Relaxed point defects in Na4SnSe4 (P-421c)

Each is one defect in a periodic cell, named by the atoms that it adds and removes. Nearby atoms may have rearranged, and its site needn't be the most stable one. Unless it was free, the lattice is the bulk crystal's, which may come from another functional.

Se in place of one Na atom (Na23Se25Sn6, charge +2, atomic moments summing to 0.6 μB), loosely relaxed in r2SCAN+rVV10:
54
Lattice="0 8.0867 -7.2639 8.0867 0 -7.2639 -8.0867 -8.0867 -7.2639" pbc="T T T"
Na -2.496 -0.711 -18.42
Na 0.786 -2.463 -18.065
Se -2.093 -3.289 -16.873
Se 2.243 3.086 -16.71
Se 2.054 -0.818 -15.989
Se -1.905 0.809 -15.951
Na -3.289 -1.569 -14.776
Sn 0.047 -0.092 -14.657
Na 1.546 4.848 -14.4
Na -1.637 -4.772 -14.333
Na 1.595 -3.342 -14.273
Se 3.387 1.633 -14.345
Se 1.081 1.929 -13.292
Se 0.82 -6.075 -13.168
Se -0.764 -1.925 -13.151
Se 7.285 6.19 -13.154
Se -4.811 -2.069 -12.358
Se 3.191 6.014 -12.372
Se -3.279 -6.014 -12.317
Se -3.034 2.039 -12.314
Se 4.725 1.996 -12.293
Se 3.226 -2.197 -12.176
Na -5.566 0.693 -11.218
Na -2.475 -0.729 -11.097
Na 2.434 0.608 -11.019
Sn -4.014 -4.011 -10.935
Sn -3.876 3.957 -10.87
Sn 3.93 4.139 -10.887
Na -0.791 -5.658 -10.777
Na 0.707 -2.531 -10.698
Na 0.697 5.683 -10.703
Na -0.69 2.453 -10.505
Se -2.032 -3.199 -9.557
Se -5.948 -4.756 -9.472
Se 2.029 3.225 -9.523
Se -1.992 4.832 -9.434
Se 1.733 -0.763 -8.665
Se 6.079 0.826 -8.703
Se 1.97 7.341 -8.705
Se -2.201 0.867 -8.517
Na -4.752 -6.484 -7.473
Na 4.808 -1.544 -7.491
Na -3.413 -1.611 -7.438
Na 3.202 1.569 -7.443
Na -1.6 -4.72 -7.166
Sn -0.162 0.014 -7.17
Na 1.556 4.842 -7.101
Na -1.61 3.412 -6.967
Se -0.891 -2.022 -5.858
Se 0.692 1.989 -5.828
Na -2.455 -0.857 -3.77
Na 2.461 0.811 -3.836
Na -0.528 2.469 -3.254
Sn 0 0.046 -0.047

Se in place of one Na atom (Na23Se25Sn6, charge -2, atomic moments summing to 0.6 μB), relaxed in r2SCAN+rVV10:
54
Lattice="0 8.0867 -7.2639 8.0867 0 -7.2639 -8.0867 -8.0867 -7.2639" pbc="T T T"
Na -2.425 -0.786 -18.301
Na 2.429 1.072 -18.065
Na 0.704 -2.515 -17.974
Se -2.006 -3.271 -16.721
Se 0.98 3.365 -16.48
Se 1.83 -0.86 -16.029
Se -2.069 0.736 -15.861
Se 3.207 2.816 -15.777
Na -3.305 -1.627 -14.704
Na -4.765 1.58 -14.649
Sn -8.073 -0.037 -14.484
Sn 0.007 0.012 -14.523
Na -1.448 3.288 -14.351
Na -1.541 -4.799 -14.295
Na 1.658 -3.249 -14.282
Na 1.682 4.67 -14.111
Se -0.798 -2.014 -13.152
Se 0.774 -6.156 -13.068
Se 7.27 6.089 -13.101
Se 0.8 1.841 -12.993
Se -3.331 -6.023 -12.326
Se -4.924 -2.139 -12.34
Se 3.291 -1.929 -12.302
Se -3.214 2.031 -12.277
Se 4.928 2.05 -12.264
Se 3.348 6.018 -12.223
Na -2.525 -0.729 -11.194
Na 2.586 0.688 -11.143
Sn -4.136 -4.056 -10.896
Sn 4.147 3.995 -10.885
Na -1.02 -5.747 -10.759
Na 0.794 -2.329 -10.751
Sn -3.897 4.078 -10.752
Na -0.705 2.45 -10.728
Na 7.383 2.421 -10.696
Na 0.85 5.593 -10.711
Se -6.072 -4.902 -9.475
Se -2.235 -3.235 -9.475
Se 2.166 3.216 -9.511
Se -1.686 4.884 -9.539
Se -1.739 0.719 -8.775
Se 2.168 -0.873 -8.626
Se 6.154 0.77 -8.638
Se 1.984 7.275 -8.625
Na 4.84 -1.767 -7.535
Na -3.478 -1.178 -7.485
Na 3.348 1.539 -7.51
Sn 0.143 -0.081 -7.313
Na -1.684 3.161 -7.177
Na 1.477 4.719 -7.116
Se -0.729 -1.973 -5.882
Se 0.834 1.929 -5.899
Na -2.383 -0.775 -3.843
Na 2.464 0.707 -3.819

Na in place of one Se atom (Na25Se23Sn6, charge +3), relaxed in r2SCAN+rVV10:
54
Lattice="0 8.0867 -7.2639 8.0867 0 -7.2639 -8.0867 -8.0867 -7.2639" pbc="T T T"
Na -2.503 -0.677 -18.379
Na 0.752 -2.655 -17.931
Se -1.991 -3.194 -16.87
Se 2.283 3.464 -16.702
Se 1.719 -0.619 -16.179
Se -2.139 0.785 -15.859
Na -3.27 -1.684 -14.773
Na 3.169 1.621 -14.563
Na -1.755 -4.713 -14.475
Na 1.722 -2.987 -14.532
Sn -0.119 -0.01 -14.541
Na 1.444 4.862 -14.255
Se -0.722 -2.125 -13.255
Se 0.702 1.912 -13.109
Se 7.167 6.003 -13.124
Na -6.795 -0.294 -12.832
Se -3.068 -5.954 -12.28
Se 3.206 -1.781 -12.327
Se 4.781 2.197 -12.338
Se -3.262 2.395 -12.335
Se 3.209 6.129 -12.275
Se -4.689 -2.022 -12.233
Na 5.568 -0.432 -11.33
Na -2.15 -0.818 -11.168
Sn 4.063 -3.708 -10.984
Na 2.481 0.907 -11.012
Sn 4.056 4.148 -10.92
Sn -3.898 -4.028 -10.842
Na 0.749 -2.408 -10.756
Na 0.851 5.623 -10.804
Na 7.273 2.434 -10.695
Na -0.633 2.467 -10.612
Na -0.666 -5.604 -10.342
Na -4.624 0.974 -10.346
Se -5.903 -4.827 -9.477
Se -1.953 -3.184 -9.463
Se -1.846 4.965 -9.463
Se 2.152 3.365 -9.433
Se 1.761 -0.72 -8.724
Se 5.773 0.827 -8.715
Se -2.092 0.885 -8.685
Se 1.689 7.461 -8.519
Sn -0.76 7.089 -8.118
Na -4.571 -6.353 -7.565
Na 4.247 -1.757 -7.622
Na -3.269 -1.523 -7.522
Na 3.175 1.519 -7.379
Sn -0.126 0.044 -7.251
Na -1.523 -4.678 -7.036
Na -1.605 3.306 -7.012
Na 1.677 4.651 -6.927
Se -0.881 -1.919 -5.835
Se 0.74 1.955 -5.818
Na 2.491 0.774 -3.851

Na in place of one Se atom (Na25Se23Sn6, charge +2, atomic moments summing to 0.6 μB), loosely relaxed in r2SCAN+rVV10:
54
Lattice="0 8.0867 -7.2639 8.0867 0 -7.2639 -8.0867 -8.0867 -7.2639" pbc="T T T"
Na -2.505 -0.711 -18.445
Na 0.734 -2.43 -17.846
Se -2.051 -3.194 -16.85
Se 1.995 3.27 -16.786
Se -1.902 0.722 -15.95
Se 1.966 -0.766 -15.84
Na -3.273 -1.597 -14.772
Sn -0.018 -0.056 -14.451
Na 3.125 1.714 -14.541
Na -1.743 -4.682 -14.446
Na 1.73 -3.181 -14.374
Na -1.598 3.347 -14.221
Se -0.768 -2.146 -13.188
Na -6.594 -0.053 -13.051
Se 7.356 6.138 -13.122
Se 0.65 1.929 -13.019
Se -3.569 2.184 -12.46
Se 3.229 6.048 -12.36
Se -3.15 -5.901 -12.267
Se 3.158 -1.901 -12.251
Se 4.802 2.135 -12.324
Se -4.71 -1.954 -12.19
Na 5.523 -0.556 -11.173
Na -2.199 -0.791 -11.14
Na 2.446 0.868 -11.025
Sn 3.93 -3.909 -10.946
Sn 4.04 4.102 -10.926
Sn -4.016 -3.986 -10.82
Na 0.859 5.609 -10.844
Na 0.705 -2.404 -10.687
Na 7.297 2.485 -10.731
Na -0.775 2.534 -10.609
Na -0.775 -5.49 -10.439
Na -4.74 0.817 -10.321
Se -6.065 -4.803 -9.543
Se 2.095 3.36 -9.466
Se -2.038 4.96 -9.532
Se -2.119 -3.186 -9.353
Se 1.832 -0.728 -8.701
Se -2.085 0.884 -8.689
Se 6.02 0.881 -8.627
Se 2.042 7.469 -8.557
Sn -0.492 7.025 -8.247
Na -4.42 -6.336 -7.898
Na 4.472 -1.556 -7.576
Na 3.225 1.577 -7.465
Na -3.349 -1.45 -7.393
Sn -0.101 0.062 -7.275
Na 1.451 -3.216 -7.101
Na -1.601 3.396 -7.012
Na 1.726 4.696 -6.911
Se 0.761 1.993 -5.879
Se -0.87 -1.88 -5.836
Na 2.447 0.748 -3.912

Na in place of one Se atom (Na25Se23Sn6, charge -2, atomic moments summing to 0.6 μB), relaxed in r2SCAN+rVV10:
54
Lattice="0 8.0867 -7.2639 8.0867 0 -7.2639 -8.0867 -8.0867 -7.2639" pbc="T T T"
Na -2.509 -0.719 -18.431
Na 0.658 -2.158 -17.884
Se -2.149 -3.179 -16.751
Se 2.243 3.173 -16.818
Se -1.855 0.763 -16.051
Se 1.836 -0.627 -15.769
Na -3.47 -1.399 -14.946
Na 3.09 1.666 -14.558
Na -1.946 -4.898 -14.44
Na 1.754 -3.036 -14.421
Na 1.519 4.791 -14.4
Sn 0.138 -7.87 -14.267
Na -1.664 3.205 -14.329
Sn -0.193 -0.038 -14.118
Se 0.721 2.289 -13.099
Se 7.318 6.08 -13.118
Se -0.314 -3.66 -12.713
Se -3.651 1.96 -12.678
Na 1.58 -5.71 -12.374
Se 3.225 6.008 -12.398
Se -4.707 -2.014 -12.333
Se 4.832 2.141 -12.313
Se -3.485 -6.098 -12.218
Se 3.249 -1.678 -12.239
Na -1.909 -1.55 -11.611
Na 2.391 0.89 -11.128
Sn -4.258 -4.062 -10.898
Sn 4.014 4.1 -10.917
Na -0.824 2.483 -10.758
Na 7.252 2.544 -10.686
Na 0.743 5.582 -10.731
Na -1.056 -5.359 -10.597
Na 1.068 -2.561 -10.641
Na -4.567 0.425 -10.473
Se -6.317 -4.745 -9.571
Se -1.831 4.883 -9.519
Se 2.119 3.293 -9.441
Se -2.505 -3.262 -9.257
Se -2.016 0.768 -8.835
Se 1.923 -0.752 -8.69
Se 1.926 7.338 -8.736
Se 6.146 0.767 -8.606
Na -4.528 -6.472 -8.135
Na 4.95 -1.604 -7.5
Na 3.269 1.512 -7.501
Na -3.431 -1.35 -7.397
Sn -0.08 0.018 -7.348
Na -1.606 3.353 -7.104
Na 1.539 4.934 -7.111
Se 0.697 1.984 -5.954
Se -0.856 -1.911 -5.923
Na 2.239 0.662 -3.93
Sn -3.896 -3.903 -3.797
Na -2.41 -0.663 -3.782

Sn in place of one Se atom (Na24Se23Sn7, charge -2), relaxed in r2SCAN+rVV10:
54
Lattice="0 8.0867 -7.2639 8.0867 0 -7.2639 -8.0867 -8.0867 -7.2639" pbc="T T T"
Na -2.377 -0.715 -18.497
Na 0.73 -2.395 -18.018
Se -2.084 -3.224 -16.773
Se 2.268 3.301 -16.634
Se 1.94 -0.743 -15.879
Se -2.06 0.769 -15.903
Na -3.383 -1.582 -14.78
Na -4.792 1.509 -14.743
Na 3.319 1.573 -14.669
Sn -0.057 0.046 -14.477
Sn -0.001 -7.938 -14.384
Na -1.657 -4.845 -14.397
Na 1.567 -3.198 -14.391
Na -1.601 3.318 -14.338
Na 1.576 4.821 -14.316
Se -0.789 -1.996 -13.157
Se 7.267 5.979 -13.218
Se 0.831 2.05 -13.132
Sn 0.897 -5.827 -12.929
Se -3.326 -6.025 -12.341
Se 3.285 -2.08 -12.28
Se -4.846 -1.953 -12.306
Se -3.118 2.059 -12.267
Se 4.873 2.094 -12.306
Se 3.249 6.015 -12.328
Na -2.412 -0.782 -11.12
Na 2.517 0.738 -11.117
Sn -4.13 -4.026 -10.953
Na -5.505 0.73 -10.993
Sn -3.947 4.03 -10.903
Sn 4.061 4.061 -10.918
Na 0.741 -2.695 -10.797
Na -0.665 2.432 -10.659
Na 0.743 5.631 -10.709
Na -0.936 -5.634 -10.593
Na 7.369 2.417 -10.568
Se -2.133 -3.24 -9.501
Se 2.113 3.237 -9.5
Se -1.953 4.82 -9.542
Se -6.051 -4.81 -9.442
Se 1.84 -0.838 -8.759
Se 5.973 0.693 -8.697
Se -2.022 0.794 -8.654
Se 1.888 7.268 -8.721
Na 4.833 -1.662 -7.518
Na -3.343 -1.599 -7.488
Na 3.302 1.464 -7.516
Sn -0.045 -0.022 -7.281
Na 1.577 4.869 -7.093
Na -1.543 3.321 -7.047
Se -0.821 -1.997 -5.888
Se 0.791 1.897 -5.858
Na -2.435 -0.76 -3.837
Na 2.485 0.739 -3.782

Sn in place of one Se atom (Na24Se23Sn7, charge -1, atomic moments summing to 0.4 μB), relaxed in r2SCAN+rVV10:
54
Lattice="0 8.0867 -7.2639 8.0867 0 -7.2639 -8.0867 -8.0867 -7.2639" pbc="T T T"
Na -2.375 -0.732 -18.484
Na 0.721 -2.415 -18.033
Se -2.069 -3.21 -16.808
Se 2.211 3.303 -16.639
Se 1.923 -0.771 -15.879
Se -2.038 0.765 -15.891
Na -3.364 -1.603 -14.768
Na 3.307 1.576 -14.675
Sn -0.015 -8.025 -14.47
Na -1.662 -4.808 -14.481
Sn -0.044 0.041 -14.488
Na 1.52 -3.2 -14.376
Na -1.614 3.333 -14.291
Na 1.574 4.828 -14.306
Se 7.26 5.978 -13.242
Se -0.832 -1.921 -13.123
Se 0.793 2.018 -13.124
Sn 0.835 -5.898 -12.946
Se -3.198 -5.993 -12.321
Se 3.254 -2.075 -12.289
Se -4.83 -2.045 -12.283
Se -3.248 2.055 -12.302
Se 4.86 2.096 -12.314
Se 3.25 6.029 -12.321
Na -2.445 -0.756 -11.084
Na 2.512 0.748 -11.105
Sn -4.049 -4.042 -10.916
Na -5.533 0.714 -10.947
Sn -3.998 4.042 -10.904
Sn 4.055 4.063 -10.925
Na 0.75 -2.587 -10.76
Na -0.713 2.427 -10.669
Na 0.75 5.63 -10.701
Na 7.357 2.413 -10.622
Na -0.817 -5.625 -10.464
Se -1.992 4.809 -9.562
Se -6.006 -4.814 -9.479
Se -2.091 -3.232 -9.477
Se 2.111 3.243 -9.504
Se 1.876 -0.816 -8.733
Se 5.993 0.689 -8.709
Se 1.945 7.271 -8.703
Se -2.02 0.798 -8.641
Na -4.74 -6.562 -7.56
Na 4.802 -1.67 -7.527
Na -3.333 -1.586 -7.467
Na 3.319 1.49 -7.496
Sn -0.031 -0.017 -7.277
Na -1.552 3.309 -7.061
Na 1.581 4.831 -7.091
Se -0.815 -1.986 -5.88
Se 0.814 1.914 -5.864
Na -2.449 -0.753 -3.857
Na 2.501 0.73 -3.817

Sn in place of one Na atom (Na23Se24Sn7, charge +3), relaxed in r2SCAN+rVV10:
54
Lattice="0 8.0867 -7.2639 8.0867 0 -7.2639 -8.0867 -8.0867 -7.2639" pbc="T T T"
Na -2.509 -0.733 -18.482
Na 0.751 -2.483 -18.093
Se -2.109 -3.303 -16.922
Se 2.48 3.248 -16.47
Se -1.911 0.739 -16.009
Se 2.223 -0.644 -15.734
Na -3.366 -1.614 -14.837
Sn 3.314 1.548 -14.693
Sn -0.058 -0.089 -14.561
Na -1.542 3.259 -14.458
Na -1.684 -4.801 -14.365
Na 1.582 -3.448 -14.136
Se 0.964 1.9 -13.264
Se -0.808 -2.035 -13.207
Se 7.283 6.149 -13.163
Se 0.783 -6.107 -13.119
Se 4.705 2.096 -12.506
Se 3.175 6.086 -12.377
Se -3.353 -5.988 -12.322
Se -4.834 -2.025 -12.327
Se -3.058 2.035 -12.311
Se 3.216 -2.208 -12.097
Na -5.537 0.713 -11.242
Na -2.472 -0.776 -11.144
Na 2.491 0.701 -11.009
Sn 3.927 4.148 -10.965
Sn -4.037 -3.987 -10.927
Sn -3.712 4.004 -10.873
Na -0.888 -5.675 -10.828
Na 0.627 -2.476 -10.739
Na 0.743 5.704 -10.698
Na -0.612 2.412 -10.56
Na 7.499 2.442 -10.509
Se -2 -3.241 -9.572
Se 2.066 3.238 -9.544
Se -1.833 4.85 -9.46
Se -5.98 -4.662 -9.429
Se 1.552 -0.715 -8.729
Se 6.03 0.816 -8.654
Se 1.947 7.374 -8.698
Se -2.344 0.783 -8.558
Na -4.802 -6.486 -7.477
Na 4.799 -1.6 -7.51
Na -3.345 -1.882 -7.397
Na 3.156 1.538 -7.446
Sn 8.052 0.026 -7.293
Na 1.453 -3.112 -7.052
Sn -0.245 0.016 -7.116
Na 1.576 4.858 -7.115
Na -1.53 3.462 -6.996
Se -0.932 -2.025 -5.811
Se 0.648 1.981 -5.825
Na -2.434 -0.778 -3.753
Na 2.434 0.833 -3.82

Sn in place of one Na atom (Na23Se24Sn7, charge +1), relaxed in r2SCAN+rVV10:
54
Lattice="0 8.0867 -7.2639 8.0867 0 -7.2639 -8.0867 -8.0867 -7.2639" pbc="T T T"
Na -2.457 -0.733 -18.396
Na 0.717 -2.5 -18.032
Se 2.112 3.226 -16.766
Se -2.056 -3.217 -16.749
Se 1.928 -0.81 -15.96
Se -1.991 0.812 -15.941
Sn 3.242 1.52 -14.77
Na -3.348 -1.587 -14.745
Sn -0.089 -0.071 -14.562
Na -1.576 3.323 -14.363
Na -1.614 -4.802 -14.332
Na 1.572 -3.357 -14.275
Na 1.589 4.845 -14.305
Se 0.865 1.895 -13.191
Se 7.28 6.12 -13.158
Se 0.791 -6.105 -13.136
Se -0.811 -2 -13.13
Se -3.266 -6.004 -12.29
Se -4.844 -2.066 -12.294
Se 3.232 -2.087 -12.271
Se -3.188 2.077 -12.304
Se 3.242 6.033 -12.277
Se 4.818 2.125 -12.238
Na -5.613 0.698 -11.212
Na -2.466 -0.755 -11.111
Na 2.502 0.743 -11.026
Sn -4.043 -4.031 -10.899
Sn -3.965 4.051 -10.914
Sn 4.028 4.103 -10.838
Na -0.778 -5.629 -10.738
Na 0.711 -2.405 -10.671
Na -0.695 2.5 -10.655
Na 0.747 5.667 -10.675
Na 7.371 2.469 -10.641
Se -6.01 -4.793 -9.488
Se -2.053 -3.242 -9.524
Se 2.048 3.258 -9.491
Se -2.06 4.845 -9.471
Se -1.908 0.771 -8.692
Se 6.11 0.797 -8.665
Se 1.979 7.316 -8.656
Se 1.99 -0.808 -8.641
Na -4.8 -6.483 -7.474
Na -3.263 -1.615 -7.464
Na 4.788 -1.562 -7.456
Na 3.283 1.598 -7.454
Sn 0.026 -0.021 -7.233
Na 1.57 4.799 -7.061
Na -1.578 3.305 -7.039
Se -0.802 -1.996 -5.861
Se 0.774 1.962 -5.847
Na -2.436 -0.751 -3.824
Na 2.462 0.76 -3.826
Sn -0.001 0.005 -0.01

One Na vacancy (Na63Se64Sn16, charge -1), relaxed in r2SCAN+rVV10:
143
Lattice="-16.1733 0 0 0 -16.1733 0 -8.0867 -8.0867 14.5278" pbc="T T T"
Na -9.676 -12.879 0.192
Na -1.559 -12.883 0.198
Na -14.58 -11.384 0.22
Na -6.516 -11.372 0.184
Na -9.678 -4.792 0.196
Na -1.586 -4.802 0.2
Na -14.603 -3.302 0.205
Na -6.513 -3.306 0.199
Se -15.372 -14.221 1.393
Se -7.284 -14.201 1.354
Se -8.885 -10.06 1.389
Se -0.799 -10.066 1.394
Se -15.376 -6.126 1.392
Se -7.308 -6.119 1.397
Se -8.884 -1.975 1.38
Se -0.815 -1.979 1.38
Se -11.347 -14.071 2.218
Se -3.258 -14.1 2.212
Se -4.853 -10.155 2.218
Se -12.92 -10.126 2.219
Se -11.337 -5.997 2.241
Se -3.267 -6.024 2.235
Se -12.941 -2.068 2.22
Se -4.85 -2.079 2.222
Na -10.566 -16.909 3.385
Na -2.464 -16.913 3.432
Na -5.64 -15.447 3.41
Na -10.555 -8.83 3.425
Na -2.48 -8.837 3.417
Na -5.646 -7.359 3.416
Na -13.697 -7.346 3.434
Na -13.689 -15.393 3.514
Sn -12.186 -12.121 3.635
Sn -4.057 -12.132 3.611
Sn -12.153 -4.028 3.637
Sn -4.067 -4.049 3.625
Na -16.916 -13.713 3.827
Na -8.823 -13.642 3.761
Na -7.349 -10.532 3.847
Na -16.923 -5.635 3.825
Na -8.86 -5.58 3.848
Na -15.461 -2.471 3.821
Na -15.425 -10.54 3.853
Na -7.365 -2.414 3.874
Se -14.165 -12.921 4.973
Se -6.033 -12.933 4.991
Se -18.269 -11.339 5.012
Se -10.189 -11.328 5.008
Se -14.13 -4.861 5.006
Se -6.044 -4.845 5.01
Se -18.267 -3.265 5.016
Se -10.229 -3.199 5.068
Se -9.86 -15.398 5.725
Se -14.241 -17.015 5.815
Se -5.978 -17.008 5.878
Se -18.124 -15.377 5.867
Se -14.132 -8.906 5.884
Se -6.098 -8.886 5.877
Se -18.092 -7.318 5.864
Se -10.033 -7.282 5.87
Na -11.492 -17.402 7.048
Na -4.755 -14.58 7.024
Na -12.839 -6.492 7.041
Na -4.77 -6.503 7.029
Na -19.412 -17.736 7.073
Na -19.446 -9.682 7.057
Na -11.371 -9.678 7.066
Sn -7.987 -16.187 7.206
Sn -16.114 -16.14 7.256
Sn -16.116 -8.121 7.259
Sn -8.074 -8.089 7.272
Na -14.558 -19.444 7.438
Na -9.828 -13.014 7.388
Na -6.479 -19.482 7.473
Na -17.728 -12.888 7.459
Na -14.432 -11.586 7.514
Na -6.535 -11.42 7.461
Na -17.708 -4.791 7.457
Na -9.684 -4.727 7.49
Se -16.937 -18.137 8.641
Se -8.861 -18.118 8.618
Se -7.28 -14.201 8.627
Se -16.916 -10.098 8.634
Se -8.874 -10.068 8.649
Se -15.426 -14.19 8.701
Se -15.353 -6.134 8.655
Se -7.272 -6.114 8.657
Se -20.993 -18.247 9.501
Se -12.903 -18.248 9.498
Se -19.437 -14.104 9.494
Se -11.333 -14.132 9.533
Se -21.007 -10.162 9.489
Se -12.885 -10.171 9.527
Se -19.405 -6.01 9.483
Se -11.311 -6.027 9.507
Na -13.701 -15.414 10.609
Na -18.596 -8.854 10.65
Na -18.604 -16.916 10.661
Na -10.534 -16.905 10.669
Na -21.809 -15.432 10.665
Na -10.525 -8.844 10.689
Na -21.768 -7.354 10.678
Na -13.687 -7.361 10.675
Sn -20.202 -20.22 10.89
Sn -12.115 -20.219 10.883
Sn -12.091 -12.162 10.906
Sn -20.22 -12.137 10.888
Na -16.901 -21.794 11.088
Na -8.803 -21.808 11.104
Na -15.414 -18.625 11.08
Na -7.338 -18.631 11.081
Na -16.933 -13.722 11.102
Na -8.842 -13.713 11.074
Na -15.399 -10.574 11.082
Na -7.344 -10.553 11.102
Se -22.172 -21.014 12.288
Se -14.091 -21.01 12.277
Se -18.231 -19.426 12.286
Se -10.142 -19.426 12.281
Se -22.191 -12.924 12.289
Se -14.088 -12.917 12.297
Se -18.247 -11.339 12.281
Se -10.133 -11.331 12.31
Se -10.054 -23.47 13.123
Se -22.298 -16.969 13.12
Se -14.212 -16.95 13.113
Se -18.162 -15.387 13.135
Se -10.058 -15.385 13.13
Se -22.291 -8.888 13.122
Se -14.203 -8.887 13.118
Se -18.146 -7.301 13.107
Na -20.967 -22.693 14.326
Na -12.863 -22.679 14.289
Na -19.486 -17.768 14.306
Na -11.398 -17.763 14.3
Na -20.962 -14.602 14.32
Na -12.88 -14.586 14.309
Na -19.49 -9.676 14.301
Na -11.399 -9.677 14.304
Sn -16.181 -16.174 14.521
Sn -8.092 -16.182 14.526
Sn -16.178 -8.093 14.507
Sn -8.087 -8.095 14.525
